Relaxed point defects in SbAsLi6 (I41/amd)

Each is one defect in a periodic cell, named by the atoms that it adds and removes. Nearby atoms may have rearranged, and its site needn't be the most stable one. Unless it was free, the lattice is the bulk crystal's, which may come from another functional.

As in place of one Li atom (As11Li59Sb10, charge -2), loosely relaxed in r2SCAN:
80
Lattice="9.4752 3.1584 -6.3946 -3.1584 9.4752 -6.3946 9.4752 3.1584 6.3946" pbc="T T T"
As 9.162 13.497 -10.573
Sb 6.287 9.438 -9.595
As 9.545 11.924 -8.772
Li 4.617 7.711 -8.092
Li 4.764 11.247 -8.075
Li 7.951 7.661 -7.866
Li 10.947 13.956 -7.948
Li 7.557 11.064 -7.768
Li 11.42 11.025 -7.693
Li 6.14 9.208 -6.597
Li -0.107 9.655 -6.604
As 6.16 6.37 -6.459
Sb 3.157 9.499 -6.465
Sb 9.415 9.476 -6.318
As 12.742 12.693 -6.294
Li 3.136 6.41 -6.17
Li 9.367 12.469 -6.243
Li 10.675 5.349 -5.417
Li 7.703 4.857 -4.943
Li 7.777 7.8 -4.906
Li 11.108 7.927 -4.863
Li 4.889 4.752 -4.837
Li -1.414 7.978 -4.762
Li 1.236 7.993 -4.758
Li 4.833 11.021 -4.813
Li 7.634 11.042 -4.803
Li 11.214 11.031 -4.804
Li 14.038 11.008 -4.809
Li 11.156 14.232 -4.831
Li 14.108 14.319 -4.753
Li 4.817 7.946 -4.747
Li 9.742 3.554 -3.734
Li 2.809 9.542 -3.475
Li 9.348 9.455 -3.417
As 6.326 3.168 -3.271
Li 3.132 3.269 -3.309
Li 15.844 9.56 -3.349
Sb 3.199 6.332 -3.23
Sb 9.361 6.395 -3.161
As 12.575 9.436 -3.247
As 6.302 9.478 -3.224
Sb 9.434 12.66 -3.233
Li 12.55 6.353 -3.12
Li 12.662 12.702 -3.134
Li 6.339 6.466 -3.03
Li -0.13 6.294 -2.844
Li 4.859 4.603 -1.753
Li 1.46 1.814 -1.705
Li 4.765 1.785 -1.686
Li 11.123 4.471 -1.667
Li 7.911 4.592 -1.724
Li 4.676 10.861 -1.688
Li 1.44 4.59 -1.573
Li 14.146 8.045 -1.631
Li 4.729 8.101 -1.604
Li 7.86 8.112 -1.551
Li 11.003 8.088 -1.601
Li 17.352 8.128 -1.562
Li 7.851 10.942 -1.619
Li 10.998 10.943 -1.635
As 3.2 3.34 -0.269
Li 3.329 6.007 -0.254
Li 15.787 6.221 -0.261
Li 9.468 6.212 -0.24
Sb 6.309 6.335 -0.017
Sb 12.587 6.325 -0.039
As 9.445 9.544 -0.014
As 9.357 3.229 0.053
Li 6.532 3.302 0.089
Li 6.205 9.588 0.238
Li 4.708 1.904 1.226
Li 8.044 7.961 1.537
Li 4.607 4.748 1.587
Li 8.017 4.804 1.625
Li 10.886 4.773 1.588
Li 10.851 7.95 1.572
As 9.413 6.384 3.123
Sb 6.278 3.16 3.158
Li 9.349 3.168 3.332
Sb 9.338 3.149 6.253

As in place of one Li atom (As11Li59Sb10, charge -4), loosely relaxed in r2SCAN:
80
Lattice="9.4752 3.1584 -6.3946 -3.1584 9.4752 -6.3946 9.4752 3.1584 6.3946" pbc="T T T"
Li 4.75 11.245 -10.965
Li 7.878 11.22 -10.948
As 6.32 12.622 -9.694
Sb 6.35 9.142 -9.557
As 9.83 12.69 -9.538
Li 4.912 11.332 -8.221
Li 7.748 11.34 -8.222
Li 7.897 7.632 -7.967
Li 4.758 7.66 -7.975
Li 11.127 11.245 -7.969
Li 11.172 14.087 -7.935
Li 6.305 9.557 -6.656
Li -0.146 9.375 -6.563
Sb 3.19 9.472 -6.409
Sb 9.469 9.518 -6.426
As 12.739 12.648 -6.368
As 6.329 6.226 -6.344
Li 9.306 12.621 -6.304
Li 9.555 6.206 -6.117
Li 3.158 6.317 -6.144
As 6.316 12.628 -6.117
Li 4.902 4.72 -4.775
Li 1.406 7.914 -4.775
Li 4.916 7.865 -4.809
Li 7.739 7.926 -4.804
Li 11.219 7.912 -4.794
Li 14.064 11.038 -4.791
Li 11.265 11.121 -4.841
Li 11.21 14.177 -4.84
Li 4.863 11.03 -4.736
Li 7.728 10.995 -4.734
Li 11.048 4.532 -4.57
Li 7.926 4.561 -4.569
Li 9.623 9.526 -3.45
Li 3.215 3.193 -3.422
Li 3.104 9.434 -3.42
Li 15.664 9.427 -3.436
Sb 3.163 6.314 -3.192
Sb 9.46 6.656 -3.171
As 6.237 9.412 -3.219
As 12.634 9.479 -3.219
Sb 9.535 12.569 -3.222
As 5.963 3.102 -3.148
Li 12.603 6.225 -2.979
Li -0.032 6.308 -2.969
Li 6.354 6.313 -2.986
Li 12.671 12.706 -2.967
Li 8.047 4.456 -1.842
Li 10.878 4.461 -1.824
Li 1.579 1.715 -1.697
Li 17.422 8.073 -1.706
Li 4.737 10.913 -1.685
Li 7.851 10.88 -1.717
Li 4.672 4.542 -1.573
Li 1.569 4.574 -1.591
Li 14.176 8.023 -1.588
Li 4.758 8.062 -1.592
Li 11.038 8.131 -1.589
Li 7.9 8.159 -1.595
Li 11.081 10.923 -1.586
Li 4.628 1.706 -1.544
Li 9.469 6.243 -0.269
Sb 6.314 12.631 -0.332
Li 3.161 6.321 -0.204
Li 15.931 6.425 -0.158
As 3.067 3.14 0.027
Sb 6.322 6.275 -0.034
Sb 12.591 6.32 -0.018
As 9.457 9.56 0.047
Li 6.498 3.17 0.094
Li 6.279 9.578 0.273
Li 4.59 1.609 1.557
Li 4.54 4.679 1.556
Li 8.059 7.867 1.599
Li 10.875 7.919 1.586
Li 8.067 4.793 1.659
Li 10.927 4.762 1.652
Sb 6.269 3.225 3.176
Li 9.472 3.157 3.21
As 9.551 6.381 3.175

As in place of one Li atom (As11Li59Sb10, charge -1, atomic moments summing to 0.5 μB), loosely relaxed in r2SCAN:
80
Lattice="9.4752 3.1584 -6.3946 -3.1584 9.4752 -6.3946 9.4752 3.1584 6.3946" pbc="T T T"
As 9.145 13.502 -10.581
Sb 6.281 9.455 -9.596
As 9.527 11.944 -8.841
Li 4.619 7.712 -8.088
Li 4.748 11.245 -8.061
Li 10.965 13.997 -7.977
Li 7.947 7.668 -7.875
Li 7.564 11.045 -7.754
Li 11.368 11.003 -7.687
Li 6.147 9.201 -6.581
Li -0.103 9.627 -6.63
As 6.166 6.365 -6.457
Sb 3.14 9.498 -6.45
Sb 9.406 9.488 -6.327
As 12.704 12.684 -6.33
Li 3.156 6.385 -6.188
Li 9.397 12.504 -6.24
Li 10.633 5.387 -5.442
Li 7.699 4.862 -4.941
Li 7.791 7.793 -4.911
Li 11.111 7.952 -4.868
Li 4.886 4.752 -4.835
Li -1.418 7.941 -4.784
Li 4.833 7.916 -4.766
Li 1.278 7.974 -4.78
Li 4.851 11.036 -4.829
Li 7.643 11.049 -4.808
Li 11.206 11.035 -4.803
Li 14.027 11.014 -4.811
Li 11.155 14.242 -4.83
Li 14.071 14.29 -4.779
Li 9.573 3.44 -3.639
Li 3.007 9.498 -3.446
Li 9.352 9.468 -3.414
As 6.338 3.18 -3.273
Li 3.115 3.265 -3.322
Li 15.846 9.558 -3.348
Sb 3.179 6.342 -3.223
Sb 9.381 6.375 -3.164
As 12.575 9.443 -3.244
As 6.294 9.467 -3.232
Sb 9.436 12.666 -3.233
Li 12.491 6.391 -3.123
Li 12.632 12.692 -3.113
Li 6.343 6.465 -3.038
Li -0.091 6.269 -2.877
Li 4.854 4.614 -1.753
Li 1.478 1.812 -1.703
Li 4.761 1.797 -1.682
Li 7.897 4.616 -1.704
Li 4.699 10.866 -1.668
Li 11.087 4.508 -1.633
Li 1.438 4.583 -1.555
Li 14.15 8.044 -1.64
Li 4.73 8.083 -1.596
Li 7.863 8.108 -1.554
Li 10.998 8.097 -1.593
Li 7.852 10.93 -1.623
Li 10.999 10.936 -1.633
Li 17.369 8.138 -1.549
Li 15.773 6.249 -0.255
As 3.21 3.349 -0.25
Li 3.336 6.02 -0.243
Li 9.456 6.237 -0.223
As 9.368 3.233 0.033
Sb 6.305 6.337 -0.015
Sb 12.591 6.327 -0.047
As 9.443 9.541 -0.017
Li 6.521 3.325 0.082
Li 6.217 9.557 0.231
Li 4.736 1.912 1.233
Li 8.04 7.953 1.543
Li 4.612 4.757 1.598
Li 8.024 4.805 1.625
Li 10.888 4.777 1.582
Li 10.852 7.946 1.564
As 9.419 6.379 3.131
Sb 6.287 3.154 3.159
Li 9.385 3.176 3.337
Sb 9.362 3.15 6.285

As in place of one Li atom (As11Li59Sb10, charge -3, atomic moments summing to 0.5 μB), relaxed in r2SCAN:
80
Lattice="9.4752 3.1584 -6.3946 -3.1584 9.4752 -6.3946 9.4752 3.1584 6.3946" pbc="T T T"
Li 4.706 11.297 -11.018
Sb 6.327 9.339 -9.577
As 6.319 12.629 -9.643
As 9.828 12.668 -9.552
Li 4.842 11.36 -8.129
Li 7.816 11.358 -8.14
Li 4.743 7.716 -7.988
Li 7.896 7.702 -7.969
Li 11.131 11.236 -7.952
Li 11.162 14.066 -7.934
Li -0.11 9.375 -6.638
Li 6.308 9.593 -6.614
As 6.323 6.246 -6.396
Sb 3.199 9.482 -6.418
Sb 9.477 9.506 -6.402
As 12.732 12.655 -6.364
Li 9.56 6.178 -6.163
Li 3.16 6.318 -6.169
Li 9.356 12.615 -6.212
As 6.316 12.627 -6.061
Li 11.209 14.201 -4.852
Li 4.896 4.731 -4.809
Li 1.418 7.905 -4.811
Li 4.917 7.864 -4.817
Li 7.744 7.871 -4.824
Li 11.213 7.879 -4.795
Li 11.265 11.107 -4.821
Li 14.066 11.067 -4.795
Li 4.864 11.007 -4.717
Li 7.744 10.986 -4.719
Li 7.876 4.515 -4.615
Li 11.091 4.49 -4.62
Li -1.551 8.112 -4.608
Li 3.245 3.217 -3.425
Li 3.075 9.411 -3.423
Li 9.588 9.492 -3.426
Li 15.692 9.458 -3.421
As 5.967 3.123 -3.162
Sb 3.161 6.316 -3.199
Sb 9.473 6.451 -3.189
As 6.283 9.377 -3.219
As 12.635 9.477 -3.224
Li 6.312 12.63 -3.195
Sb 9.535 12.588 -3.224
Li 12.629 6.171 -2.994
Li 0.003 6.342 -2.976
Li 6.316 6.284 -2.98
Li 12.643 12.768 -2.991
Li 7.982 4.435 -1.753
Li 1.58 1.733 -1.713
Li 10.948 4.429 -1.732
Li 17.413 8.09 -1.717
Li 4.734 10.895 -1.702
Li 7.859 10.866 -1.721
Li 4.666 4.547 -1.555
Li 1.57 4.582 -1.593
Li 14.164 8.032 -1.613
Li 4.755 8.053 -1.59
Li 7.9 8.086 -1.585
Li 11.054 8.078 -1.597
Li 11.099 10.914 -1.611
Li 4.637 1.729 -1.542
Li 9.479 6.208 -0.221
Li 3.162 6.318 -0.183
Li 15.899 6.43 -0.238
As 3.064 3.13 0.031
Sb 6.325 6.284 -0.009
Sb 12.595 6.308 -0.024
As 9.465 9.543 -0.003
Li 6.45 3.172 0.186
Li 6.262 9.612 0.227
Li 4.59 1.585 1.544
Li 4.536 4.688 1.574
Li 8.052 7.922 1.574
Li 10.878 7.922 1.575
Li 8.053 4.799 1.674
Li 10.929 4.782 1.671
Sb 6.261 3.203 3.172
As 9.509 6.415 3.169
Sb 9.48 3.161 6.083

Sb in place of one Li atom (As10Li59Sb11, charge +4), loosely relaxed in r2SCAN:
80
Lattice="9.4752 3.1584 -6.3946 -3.1584 9.4752 -6.3946 9.4752 3.1584 6.3946" pbc="T T T"
Sb 6.288 9.478 -9.599
Li 6.079 12.449 -9.631
As 9.479 12.576 -9.607
Li 4.74 7.724 -7.998
Li 7.84 7.791 -8.048
Li 7.835 11.181 -7.954
Li 11.08 14.051 -7.976
Li 11.173 11.133 -7.89
Li 4.676 11.159 -7.938
Li 0.187 9.247 -6.735
Li 6.263 9.459 -6.621
As 6.358 6.346 -6.384
Li 9.229 6.479 -6.372
Sb 3.143 9.432 -6.389
Sb 9.489 9.511 -6.415
As 12.679 12.637 -6.4
Li 3.174 6.278 -6.221
Li 9.462 12.613 -6.113
Li 4.896 4.75 -4.81
Li 7.654 4.74 -4.792
Sb 11.226 4.725 -4.795
Li -1.452 7.779 -4.816
Li 1.442 7.809 -4.841
Li 4.896 7.873 -4.84
Li 7.707 7.981 -4.85
Li 11.215 7.992 -4.798
Li 1.559 11.024 -4.777
Li 4.907 11.013 -4.802
Li 7.711 11.049 -4.818
Li 14.05 11.028 -4.757
Li 11.251 11.055 -4.783
Li 11.208 14.182 -4.788
Li 13.982 14.167 -4.75
Li 3.174 3.148 -3.486
Li 3.221 9.363 -3.434
Li 15.828 9.51 -3.388
Li 9.446 9.575 -3.398
As 6.315 3.144 -3.198
Sb 3.155 6.303 -3.18
Sb 9.428 6.347 -3.201
As 6.332 9.434 -3.193
As 12.673 9.422 -3.198
Sb 9.476 12.625 -3.191
Li 6.264 6.429 -3.073
Li -0.01 6.237 -2.987
Li 12.627 12.604 -2.969
Li 12.821 6.558 -2.862
Li 1.58 1.736 -1.68
Li 4.865 4.633 -1.711
Li 4.674 10.777 -1.696
Li 11.119 10.814 -1.659
Li 4.767 1.714 -1.618
Li 1.555 4.606 -1.626
Li 7.864 4.565 -1.58
Li 4.743 8.031 -1.594
Li 11.065 8.063 -1.58
Li 17.342 8.084 -1.63
Li 7.888 10.879 -1.624
Li 11.05 4.57 -1.519
Li 7.808 8.148 -1.495
Li 14.303 8.111 -1.54
Li 3.254 6.337 -0.158
Li 15.696 6.287 -0.179
Li 9.482 6.323 -0.105
As 3.187 3.189 0.034
As 9.452 3.152 -0.008
Sb 6.326 6.293 -0.024
Sb 12.635 6.311 -0.011
Sb 18.895 6.298 -0.014
As 9.474 9.453 -0.036
Li 6.446 3.158 0.22
Li 6.196 9.413 0.246
Li 10.897 4.74 1.597
Li 4.662 4.763 1.646
Li 8.066 4.752 1.611
Li 8.048 7.903 1.601
Li 10.896 7.887 1.6
Sb 6.372 3.137 3.233
As 9.465 6.326 3.214
Li 9.477 3.177 3.291

Sb in place of one Li atom (As10Li59Sb11, charge -2), relaxed in r2SCAN:
80
Lattice="9.4752 3.1584 -6.3946 -3.1584 9.4752 -6.3946 9.4752 3.1584 6.3946" pbc="T T T"
Sb 9.157 13.577 -10.543
Sb 6.299 9.424 -9.597
As 9.594 11.859 -8.696
Li 4.634 7.716 -8.103
Li 4.779 11.241 -8.079
Li 7.955 7.648 -7.86
Li 10.923 13.966 -7.934
Li 7.562 11.065 -7.752
Li 11.479 10.993 -7.657
Li -0.024 9.645 -6.708
Li 6.142 9.204 -6.598
Sb 3.163 9.485 -6.487
As 6.155 6.393 -6.444
Sb 9.437 9.443 -6.293
As 12.733 12.694 -6.26
Li 3.202 6.4 -6.178
Li 9.488 12.422 -6.195
Li 10.483 5.455 -5.526
Li 7.662 4.878 -4.959
Li 7.756 7.807 -4.894
Li 4.9 4.743 -4.821
Li 1.24 7.924 -4.784
Li 11.131 7.91 -4.819
Li -1.475 7.957 -4.811
Li 4.819 11.009 -4.817
Li 7.639 11.045 -4.815
Li 11.234 10.975 -4.77
Li 14.036 10.988 -4.808
Li 14.114 14.296 -4.759
Li 4.797 7.984 -4.726
Li 9.567 3.567 -3.723
Li 2.676 9.579 -3.509
Li 9.299 9.437 -3.405
Li 15.842 9.55 -3.368
As 6.379 3.174 -3.279
Li 3.082 3.289 -3.297
Sb 3.201 6.322 -3.232
Sb 9.336 6.425 -3.151
As 12.603 9.404 -3.225
As 6.307 9.491 -3.222
Sb 9.45 12.642 -3.243
Li 12.675 12.698 -3.15
Li 6.328 6.486 -3.031
Li 12.612 6.516 -2.954
Li -0.152 6.271 -2.835
Li 4.879 4.589 -1.78
Li 1.458 1.776 -1.745
Li 4.798 1.797 -1.727
Li 7.914 4.625 -1.715
Li 4.643 10.843 -1.704
Li 11.108 4.456 -1.591
Li 1.429 4.583 -1.578
Li 4.713 8.11 -1.616
Li 10.976 8.107 -1.574
Li 14.204 8.07 -1.591
Li 17.355 8.129 -1.577
Li 7.843 10.948 -1.617
Li 11.014 10.914 -1.646
Li 7.833 8.117 -1.547
As 3.193 3.315 -0.322
Li 3.349 5.959 -0.28
Li 15.793 6.193 -0.259
Li 9.461 6.25 -0.221
Sb 6.302 6.327 -0.021
Sb 12.601 6.345 -0.007
As 9.422 9.536 -0.028
As 9.344 3.229 0.055
Li 6.6 3.344 0.06
Li 6.182 9.561 0.219
Li 4.812 1.972 1.143
Li 8.041 7.96 1.536
Li 4.612 4.728 1.579
Li 10.9 4.749 1.575
Li 8.035 4.814 1.635
Li 14.321 4.776 1.588
Li 10.853 7.97 1.564
As 9.429 6.391 3.11
Sb 6.296 3.184 3.164
Li 9.324 3.12 3.322
Sb 9.309 3.138 6.236

Sb in place of one Li atom (As10Li59Sb11, charge -4), relaxed in r2SCAN:
80
Lattice="9.4752 3.1584 -6.3946 -3.1584 9.4752 -6.3946 9.4752 3.1584 6.3946" pbc="T T T"
Sb 6.314 12.573 -9.877
Sb 6.363 9.112 -9.517
As 9.857 12.71 -9.503
Li 4.82 11.263 -8.167
Li 7.832 11.273 -8.165
Li 4.77 7.636 -7.957
Li 11.124 11.234 -7.961
Li 7.888 7.584 -7.924
Li 11.201 14.095 -7.915
Li -0.134 9.324 -6.629
Li 6.304 9.543 -6.638
Sb 3.181 9.452 -6.409
Sb 9.482 9.494 -6.404
As 12.73 12.637 -6.356
As 6.298 6.203 -6.326
Li 9.34 12.634 -6.288
Li 9.609 6.15 -6.092
Li 3.179 6.32 -6.131
As 6.313 12.623 -6.141
Li 4.869 4.712 -4.755
Li 4.907 7.857 -4.797
Li 7.73 7.906 -4.788
Li 11.229 7.901 -4.775
Li 4.831 11.027 -4.775
Li 7.737 10.982 -4.757
Li 14.078 11.046 -4.779
Li 11.269 11.115 -4.835
Li 11.183 14.189 -4.824
Li 1.426 7.906 -4.742
Li 11.227 4.58 -4.646
Li 7.777 4.674 -4.632
Li 13.981 14.323 -4.645
Li -1.37 7.91 -4.544
Li 9.647 9.531 -3.45
Li 3.175 3.213 -3.421
Li 3.129 9.424 -3.392
Li 15.665 9.402 -3.449
Sb 3.159 6.319 -3.168
Sb 9.447 6.635 -3.158
As 6.209 9.429 -3.241
As 12.627 9.495 -3.216
Li 6.285 12.531 -3.238
Sb 9.537 12.553 -3.237
As 5.924 3.108 -3.122
Li 12.634 6.209 -2.954
Li 0.015 6.156 -2.894
Li 6.284 6.315 -2.947
Li 12.625 12.607 -2.933
Li 7.99 4.48 -1.803
Li 10.912 4.484 -1.784
Li 17.47 8.085 -1.772
Li 1.569 1.695 -1.748
Li 4.718 10.92 -1.671
Li 7.832 10.874 -1.743
Li 14.144 8.041 -1.61
Li 4.776 8.087 -1.567
Li 11.042 8.137 -1.585
Li 7.874 8.177 -1.597
Li 11.076 10.896 -1.578
Li 4.605 1.697 -1.544
Li 1.599 4.548 -1.544
Li 4.632 4.536 -1.548
Li 9.468 6.266 -0.269
Li 3.171 6.365 -0.188
Li 15.908 6.537 -0.246
Sb 6.327 6.277 -0.02
Sb 12.59 6.319 -0.018
As 9.452 9.573 0.041
As 3.066 3.115 0.053
Li 6.437 3.206 0.112
Li 6.288 9.687 0.352
Li 4.615 1.593 1.563
Li 4.514 4.69 1.57
Li 8.064 7.876 1.601
Li 10.88 7.942 1.573
Li 8.092 4.795 1.662
Li 10.913 4.75 1.661
Sb 6.259 3.239 3.161
As 9.582 6.426 3.161
Sb 9.476 3.181 6.026

Sb in place of one Li atom (As10Li59Sb11, charge +1, atomic moments summing to 0.5 μB), loosely relaxed in r2SCAN:
80
Lattice="9.4752 3.1584 -6.3946 -3.1584 9.4752 -6.3946 9.4752 3.1584 6.3946" pbc="T T T"
Sb 6.253 9.464 -9.6
Sb 6.32 12.631 -9.623
As 9.425 12.555 -9.602
Li 4.698 7.721 -7.968
Li 7.889 7.758 -8.008
Li 11.04 11.191 -7.953
Li 11.016 14.031 -7.989
Li 4.759 11.231 -7.841
Li 7.843 11.21 -7.829
Li 0.01 9.478 -6.714
Li 6.296 9.373 -6.489
As 6.329 6.336 -6.436
Sb 3.146 9.464 -6.373
Sb 9.477 9.468 -6.375
As 12.634 12.634 -6.435
Li 9.509 6.365 -6.324
Li 3.161 6.317 -6.172
As 6.319 12.63 -6.112
Li 9.489 12.627 -6.077
Li 7.78 4.747 -4.926
Li 11.206 4.724 -4.915
Li -1.459 7.877 -4.93
Li 14.07 14.228 -4.913
Li 4.938 4.767 -4.844
Li 4.916 7.844 -4.773
Li 1.385 7.868 -4.845
Li 7.761 7.859 -4.791
Li 11.249 7.885 -4.839
Li 11.252 11.071 -4.801
Li 14.023 11.06 -4.837
Li 11.259 14.23 -4.811
Li 4.88 10.997 -4.733
Li 7.764 10.996 -4.733
Li 3.149 3.223 -3.41
Li 3.175 9.406 -3.408
Li 15.707 9.446 -3.41
Li 9.57 9.502 -3.404
As 6.367 3.235 -3.21
Sb 3.162 6.316 -3.199
Sb 9.553 6.325 -3.21
As 6.332 9.398 -3.195
As 12.634 9.473 -3.209
Sb 9.552 12.656 -3.202
Li 6.37 6.246 -2.975
Li 12.599 6.305 -2.977
Li -0.048 6.385 -2.977
Li 12.676 12.65 -2.978
Li 1.592 1.764 -1.69
Li 17.358 8.081 -1.684
Li 4.725 10.868 -1.688
Li 7.913 10.872 -1.685
Li 4.78 1.761 -1.592
Li 1.58 4.618 -1.629
Li 4.753 4.597 -1.559
Li 4.738 8.014 -1.627
Li 7.908 8.027 -1.611
Li 11.098 8.07 -1.571
Li 14.187 8.055 -1.604
Li 11.087 10.894 -1.607
Li 7.954 4.585 -1.436
Li 11.035 4.559 -1.446
Li 15.782 6.311 -0.316
Li 3.157 6.314 -0.211
Li 9.499 6.418 -0.083
As 3.167 3.158 -0.041
Sb 6.308 6.321 0.017
Sb 12.644 6.328 0.02
As 9.475 9.457 -0.041
Li 6.284 9.425 0.059
Li 6.31 3.162 0.318
Li 4.538 1.557 1.584
Li 4.545 4.722 1.595
Li 8.034 7.936 1.599
Li 10.882 7.944 1.623
Li 8.032 4.788 1.659
Li 10.919 4.793 1.66
Sb 6.248 3.131 3.192
Li 9.477 3.158 3.219
As 9.459 6.392 3.19
Sb 9.474 3.159 6.135

Sb in place of one Li atom (As10Li59Sb11, charge +3, atomic moments summing to 0.5 μB), loosely relaxed in r2SCAN:
80
Lattice="9.4752 3.1584 -6.3946 -3.1584 9.4752 -6.3946 9.4752 3.1584 6.3946" pbc="T T T"
Li 6.088 12.464 -9.653
Sb 6.294 9.483 -9.597
As 9.521 12.517 -9.532
Li 4.737 7.723 -8
Li 7.85 7.789 -8.049
Li 11.077 14.035 -7.971
Li 11.165 11.127 -7.887
Li 4.68 11.165 -7.939
Li 7.84 11.178 -7.947
Li 0.167 9.243 -6.736
Li 6.268 9.456 -6.616
As 6.358 6.349 -6.386
Sb 3.129 9.436 -6.387
Sb 9.481 9.49 -6.406
As 12.671 12.63 -6.394
Sb 15.726 15.762 -6.42
Li 9.243 6.472 -6.347
Li 3.171 6.277 -6.206
Li 9.47 12.602 -6.146
Li 4.911 4.745 -4.804
Li 7.673 4.742 -4.794
Sb 11.224 4.737 -4.795
Li -1.443 7.811 -4.803
Li 1.445 7.811 -4.824
Li 4.892 7.879 -4.833
Li 7.702 7.973 -4.831
Li 11.222 7.959 -4.806
Li 1.524 11.028 -4.785
Li 4.892 11.02 -4.801
Li 7.71 11.049 -4.811
Li 11.247 11.039 -4.789
Li 14.046 11.026 -4.764
Li 11.204 14.184 -4.792
Li 13.986 14.166 -4.765
Li 3.179 3.16 -3.452
Li 3.18 9.368 -3.426
Li 9.45 9.538 -3.398
Li 15.83 9.51 -3.401
As 6.33 3.138 -3.206
Sb 3.166 6.3 -3.187
Sb 9.424 6.346 -3.183
As 6.315 9.443 -3.191
As 12.668 9.415 -3.199
Sb 9.477 12.619 -3.195
Li -0.002 6.291 -2.976
Li 6.29 6.439 -3.047
Li 12.629 12.616 -2.979
Li 12.809 6.544 -2.857
Li 1.586 1.739 -1.661
Li 4.865 4.629 -1.71
Li 4.671 10.797 -1.688
Li 11.12 10.818 -1.661
Li 4.767 1.72 -1.625
Li 1.557 4.605 -1.635
Li 7.864 4.566 -1.58
Li 4.737 8.037 -1.591
Li 11.06 8.065 -1.573
Li 17.338 8.08 -1.631
Li 7.876 10.878 -1.627
Li 11.055 4.565 -1.538
Li 7.828 8.144 -1.506
Li 14.3 8.109 -1.54
Li 3.254 6.286 -0.182
Li 15.728 6.278 -0.189
Li 9.475 6.317 -0.129
As 3.235 3.242 -0.048
As 9.452 3.151 -0.008
Sb 6.332 6.311 -0.023
Sb 12.635 6.312 -0.008
As 9.479 9.479 -0.026
Li 6.395 3.163 0.21
Li 6.198 9.437 0.241
Li 8.06 4.746 1.604
Li 10.9 4.737 1.598
Li 4.659 4.765 1.63
Li 8.056 7.918 1.599
Li 10.892 7.889 1.605
Sb 6.344 3.137 3.223
As 9.461 6.323 3.211
Li 9.468 3.175 3.319

Sb in place of one Li atom (As10Li59Sb11, charge -1, atomic moments summing to 0.5 μB), loosely relaxed in r2SCAN:
80
Lattice="9.4752 3.1584 -6.3946 -3.1584 9.4752 -6.3946 9.4752 3.1584 6.3946" pbc="T T T"
Sb 6.28 9.437 -9.591
As 9.582 11.913 -8.846
Li 4.639 7.718 -8.079
Li 4.758 11.224 -8.053
Li 10.931 13.995 -7.996
Li 7.946 7.651 -7.874
Li 7.592 11.056 -7.77
Li 11.389 10.985 -7.662
Li -0.079 9.623 -6.704
Li 6.171 9.218 -6.576
As 6.173 6.383 -6.43
Sb 3.134 9.48 -6.447
Sb 9.428 9.441 -6.313
As 12.696 12.675 -6.311
Li 3.202 6.373 -6.179
Li 9.498 12.451 -6.226
Li 10.324 5.572 -5.657
Li 7.65 4.844 -4.945
Li 7.78 7.786 -4.9
Li 4.901 4.74 -4.816
Li -1.437 7.945 -4.76
Li 1.281 7.923 -4.788
Li 4.824 7.943 -4.75
Li 11.166 7.922 -4.824
Li 4.841 11.019 -4.823
Li 7.649 11.047 -4.823
Li 11.231 10.979 -4.782
Li 14.031 11.002 -4.815
Li 11.162 14.246 -4.811
Li 14.066 14.254 -4.791
Sb 12.213 4.261 -4.171
Li 9.419 3.407 -3.631
Li 2.908 9.489 -3.447
Li 9.326 9.456 -3.421
Li 15.83 9.545 -3.379
As 6.382 3.172 -3.271
Li 3.078 3.286 -3.326
Sb 3.179 6.34 -3.225
Sb 9.376 6.376 -3.152
As 12.61 9.416 -3.214
As 6.306 9.464 -3.233
Sb 9.453 12.634 -3.246
Li 12.641 12.672 -3.115
Li 6.327 6.472 -3.039
Li -0.115 6.253 -2.863
Li 12.613 6.593 -2.898
Li 1.491 1.772 -1.762
Li 4.872 4.602 -1.775
Li 4.783 1.798 -1.713
Li 7.906 4.633 -1.697
Li 4.681 10.842 -1.68
Li 11.077 4.509 -1.562
Li 1.438 4.58 -1.577
Li 4.723 8.089 -1.599
Li 10.967 8.12 -1.555
Li 14.231 8.083 -1.581
Li 17.366 8.129 -1.564
Li 7.841 10.93 -1.628
Li 11.008 10.914 -1.634
Li 7.841 8.114 -1.549
As 3.206 3.331 -0.31
Li 3.344 6 -0.276
Li 15.779 6.2 -0.271
Li 9.443 6.262 -0.198
As 9.364 3.218 0.035
Sb 6.31 6.329 -0.018
Sb 12.606 6.348 -0.008
As 9.414 9.546 -0.02
Li 6.587 3.357 0.056
Li 6.229 9.553 0.234
Li 4.842 1.971 1.165
Li 8.035 7.952 1.549
Li 4.614 4.727 1.577
Li 10.902 4.746 1.571
Li 8.041 4.803 1.636
Li 10.847 7.968 1.563
As 9.431 6.38 3.116
Sb 6.307 3.167 3.166
Li 9.36 3.136 3.338
Sb 9.33 3.131 6.268
